Relaxed structures: Fm-3m NaCl(100) on P213 ZrOS(100)

2 cells of NaCl(100) on 1 of ZrOS(100), with [010] along [010]; the film is strained by +2.8% and +2.8% in the plane and −0.9% along its normal. The learned potential PET-MAD placed the film on the substrate, for up to three pairs of terminations. DFT then relaxed up to 6 Å on each side of the interface, with the rest of the substrate held and the rest of the film rigid, and the same atoms of each slab alone.

The interface (14 Cl, 14 Na, 14 O, 14 S and 14 Zr atoms), relaxed in r2SCAN+rVV10:
70
Lattice="5.708 0 0 0 5.708 0 0 0 51.2" pbc="T T F"
O 0.837 0.576 6.9
S 3.427 5.129 6.998
Zr 4.854 1.415 7.068
O 3.295 2.33 8.049
S 0.43 3.29 8.005
Zr 1.885 0.961 8.538
Zr 3.895 3.849 9.312
S 5.213 0.503 9.763
O 2.337 5.128 9.838
S 2.393 2.365 10.858
O 5.17 3.416 10.907
Zr 1.05 4.66 11.376
Zr 4.686 1.832 12.164
O 0.54 0.54 12.646
S 3.327 5.235 12.714
O 3.394 2.314 13.727
S 0.473 3.327 13.659
Zr 1.832 1.022 14.209
Zr 3.876 3.876 15.018
O 2.314 5.168 15.5
S 5.235 0.473 15.568
S 2.381 2.381 16.513
O 5.168 3.394 16.581
Zr 1.022 4.686 17.063
Zr 4.686 1.832 17.872
O 0.54 0.54 18.354
S 3.327 5.235 18.422
O 3.394 2.314 19.435
S 0.473 3.327 19.367
Zr 1.832 1.022 19.917
Zr 3.894 3.884 20.729
S 5.231 0.482 21.24
O 2.308 5.142 21.166
S 2.366 2.356 22.283
O 5.174 3.41 22.284
Zr 1.03 4.708 22.753
Zr 4.68 1.87 23.588
O 0.419 0.52 24.042
S 3.247 5.234 24.09
S 0.593 3.4 25.064
Zr 1.933 1.316 25.173
O 3.658 2.16 25.302
Na 4.393 1.618 27.528
Cl 1.491 1.143 27.691
Na 1.397 4.088 27.715
Cl 4.233 4.37 27.883
Cl 4.304 1.421 30.468
Cl 1.417 4.191 30.505
Na 4.273 4.27 30.521
Na 1.452 1.34 30.567
Cl 1.43 1.379 33.274
Na 4.284 1.379 33.274
Na 1.43 4.233 33.274
Cl 4.284 4.233 33.274
Na 1.43 1.379 36.023
Cl 4.284 1.379 36.023
Cl 1.43 4.233 36.023
Na 4.284 4.233 36.023
Cl 1.43 1.379 38.773
Na 4.284 1.379 38.773
Na 1.43 4.233 38.773
Cl 4.284 4.233 38.773
Na 1.444 1.387 41.544
Cl 4.286 1.379 41.514
Cl 1.432 4.232 41.514
Na 4.298 4.24 41.544
Na 4.29 1.381 44.225
Na 1.436 4.235 44.225
Cl 1.435 1.379 44.325
Cl 4.289 4.232 44.325

The strained slab of Fm-3m NaCl(100) alone (14 Cl and 14 Na atoms), relaxed in r2SCAN+rVV10:
28
Lattice="5.708 0 0 0 5.708 0 0 0 30.24" pbc="T T F"
Cl 1.406 1.382 6.821
Cl 4.261 4.236 6.821
Na 4.261 1.379 6.921
Na 1.401 4.231 6.923
Na 1.404 1.377 9.592
Cl 4.261 1.38 9.625
Cl 1.405 4.236 9.628
Na 4.265 4.24 9.59
Cl 1.404 1.384 12.368
Na 4.258 1.384 12.368
Na 1.404 4.238 12.368
Cl 4.258 4.238 12.368
Na 1.404 1.384 15.118
Cl 4.258 1.384 15.118
Cl 1.404 4.238 15.118
Na 4.258 4.238 15.118
Cl 1.404 1.384 17.867
Na 4.258 1.384 17.867
Na 1.404 4.238 17.867
Cl 4.258 4.238 17.867
Na 1.418 1.392 20.638
Cl 4.259 1.384 20.608
Cl 1.405 4.238 20.608
Na 4.272 4.246 20.638
Na 4.263 1.386 23.319
Na 1.409 4.24 23.319
Cl 1.408 1.384 23.42
Cl 4.262 4.238 23.42

The interface (14 Cl, 14 Na, 14 O, 14 S and 14 Zr atoms), relaxed in r2SCAN+rVV10:
70
Lattice="5.708 0 0 0 5.708 0 0 0 51.2" pbc="T T F"
S 2.578 2.355 6.787
O 5.412 3.293 6.945
Zr 1.189 4.28 7.63
Zr 4.662 1.896 8.178
O 0.548 0.471 8.449
S 3.433 5.222 8.7
O 3.439 2.306 9.798
S 0.511 3.268 9.788
Zr 1.829 0.99 10.084
Zr 3.849 3.899 11.06
S 5.26 0.463 11.539
O 2.299 5.192 11.465
S 2.381 2.381 12.507
O 5.168 3.394 12.574
Zr 1.022 4.686 13.056
Zr 4.686 1.832 13.866
O 0.54 0.54 14.348
S 3.327 5.235 14.415
O 3.394 2.314 15.428
S 0.473 3.327 15.361
Zr 1.832 1.022 15.91
Zr 3.876 3.876 16.72
O 2.314 5.168 17.202
S 5.235 0.473 17.269
S 2.381 2.381 18.215
O 5.168 3.394 18.282
Zr 1.022 4.686 18.764
Zr 4.686 1.832 19.573
O 0.54 0.54 20.056
S 3.327 5.235 20.123
S 0.451 3.316 21.086
O 3.409 2.337 21.173
Zr 1.849 1.04 21.573
Zr 3.887 3.846 22.547
O 2.247 5.117 22.784
S 5.209 0.418 22.87
S 2.329 2.321 23.946
O 5.228 3.276 24.16
Zr 1.049 4.717 24.407
Zr 4.588 1.503 25.123
S 3.276 5.1 25.553
O 0.419 0.467 25.673
Na 1.386 1.117 27.663
Cl 4.141 1.748 27.784
Cl 1.106 3.99 27.924
Na 4.09 4.438 28.002
Cl 1.243 1.304 30.573
Na 4.098 1.44 30.649
Na 1.2 4.163 30.623
Cl 4.05 4.288 30.674
Na 1.22 1.369 33.391
Cl 4.074 1.369 33.391
Cl 1.22 4.223 33.391
Na 4.074 4.223 33.391
Cl 1.22 1.369 36.141
Na 4.074 1.369 36.141
Na 1.22 4.223 36.141
Cl 4.074 4.223 36.141
Na 1.22 1.369 38.891
Cl 4.074 1.369 38.891
Cl 1.22 4.223 38.891
Na 4.074 4.223 38.891
Cl 1.221 1.368 41.631
Cl 4.075 4.222 41.631
Na 4.088 1.376 41.662
Na 1.234 4.23 41.662
Na 1.225 1.371 44.343
Na 4.079 4.224 44.343
Cl 4.078 1.368 44.443
Cl 1.224 4.222 44.443

The interface (14 Cl, 14 Na, 14 O, 14 S and 14 Zr atoms), relaxed in r2SCAN+rVV10:
70
Lattice="5.708 0 0 0 5.708 0 0 0 53.76" pbc="T T F"
S 5.55 0.614 6.963
O 5.296 3.346 7.981
Zr 0.767 4.808 8.514
Zr 4.797 1.88 9.141
S 3.228 5.301 9.494
O 0.475 0.588 9.87
O 3.336 2.386 10.613
S 0.463 3.357 10.774
Zr 1.879 1.055 11.266
Zr 3.884 3.859 12.006
O 2.33 5.158 12.49
S 5.209 0.477 12.607
S 2.381 2.381 13.523
O 5.168 3.394 13.59
Zr 1.022 4.686 14.072
Zr 4.686 1.832 14.882
O 0.54 0.54 15.364
S 3.327 5.235 15.431
O 3.394 2.314 16.444
S 0.473 3.327 16.377
Zr 1.832 1.022 16.927
Zr 3.876 3.876 17.736
O 2.314 5.168 18.218
S 5.235 0.473 18.285
S 2.381 2.381 19.231
O 5.168 3.394 19.298
Zr 1.022 4.686 19.78
Zr 4.686 1.832 20.59
O 0.54 0.54 21.072
S 3.327 5.235 21.139
O 3.375 2.309 22.142
S 0.485 3.329 22.075
Zr 1.829 1.016 22.654
Zr 3.83 3.889 23.404
S 5.228 0.486 23.909
O 2.356 5.223 24.013
O 5.153 3.417 24.875
S 2.448 2.411 25.041
Zr 0.936 4.648 25.46
Zr 4.924 1.824 26.214
O 0.602 0.483 26.627
S 0.296 3.423 27.679
Cl 3.704 0.857 28.201
Na 1.153 1.034 28.831
Na 4.383 4.388 30.019
Cl 1.599 4.686 30.412
Cl 4.403 4.498 32.896
Cl 1.523 1.696 33.049
Na 1.542 4.542 33.032
Na 4.37 1.645 33.112
Na 1.536 1.67 35.785
Cl 4.39 1.67 35.785
Cl 1.536 4.524 35.785
Na 4.39 4.524 35.785
Cl 1.536 1.67 38.534
Na 4.39 1.67 38.534
Na 1.536 4.524 38.534
Cl 4.39 4.524 38.534
Na 1.536 1.67 41.284
Cl 4.39 1.67 41.284
Cl 1.536 4.524 41.284
Na 4.39 4.524 41.284
Cl 1.538 1.669 44.024
Cl 4.392 4.523 44.024
Na 4.404 1.677 44.055
Na 1.55 4.531 44.055
Na 1.542 1.672 46.736
Na 4.396 4.526 46.736
Cl 4.395 1.669 46.836
Cl 1.541 4.523 46.836
